Relaxed surfaces of InTaO4 (P2/c)

Miller indices refer to the conventional cell with roughly a = 4.8 Å, b = 5.8 Å, c = 5.2 Å, beta = 91.4°. A slab's termination, or an adsorbate's site, needn't be the most stable one. Unless it was free, the lattice is the bulk crystal's, which may come from another functional.

A (010) slab (6 In, 24 O and 6 Ta atoms), relaxed in r2SCAN with the first 16 atoms held:
36
Lattice="4.8425 0 0 -0.1184 5.1667 0 0 0 30.9034" pbc="T T F"
O 1.152 0.513 11.855
O 3.631 2.07 11.855
O 1.093 3.097 13.249
O 3.572 4.653 13.249
In -0.03 1.292 13.579
Ta 2.332 3.875 14.447
O 1.376 0.327 14.854
O 3.408 2.256 14.854
O 1.316 2.91 16.049
O 3.349 4.84 16.049
Ta 2.392 1.292 16.456
In -0.089 3.875 17.324
O 1.152 0.513 17.654
O 3.631 2.07 17.654
O 1.093 3.097 19.048
O 3.572 4.653 19.048
O 1.192 2.897 7.435
O 3.473 4.853 7.435
In -0.03 1.292 7.955
Ta 2.332 3.875 8.557
O 1.354 0.274 9.076
O 3.429 2.309 9.076
O 1.312 2.893 10.231
O 3.353 4.857 10.231
Ta 2.392 1.292 10.671
In -0.089 3.875 11.502
In -0.03 1.292 19.401
Ta 2.332 3.875 20.233
O 1.371 0.31 20.673
O 3.412 2.273 20.673
O 1.295 2.857 21.827
O 3.37 4.893 21.827
Ta 2.392 1.292 22.346
In -0.089 3.875 22.949
O 1.251 0.313 23.469
O 3.532 2.27 23.469
